Relaxed structures from a DFT study of the gas-phase oxidative addition IrCp(CO) + HCl → IrHCpCl(CO)

They can include metastable forms and fragments. Learned potentials proposed many of the starting structures.

A free molecule (6 C, 1 Cl, 6 H, 1 Ir and 1 O atoms, singlet), relaxed in ωB97X-D3(BJ):
15
pbc="F F F"
Ir -0.614 0.505 -0.381
C -0.356 -0.791 1.398
H -1.137 -0.96 2.137
C 0.674 0.207 1.471
H 0.74 0.98 2.237
C 1.53 0.083 0.352
H 2.402 0.697 0.135
C 1.005 -0.983 -0.466
H 1.435 -1.34 -1.401
C -0.132 -1.548 0.197
H -0.714 -2.402 -0.147
C -0.602 1.222 -2.103
O -0.599 1.647 -3.162
Cl -1.513 2.506 0.442
H -2.119 0.178 -0.708
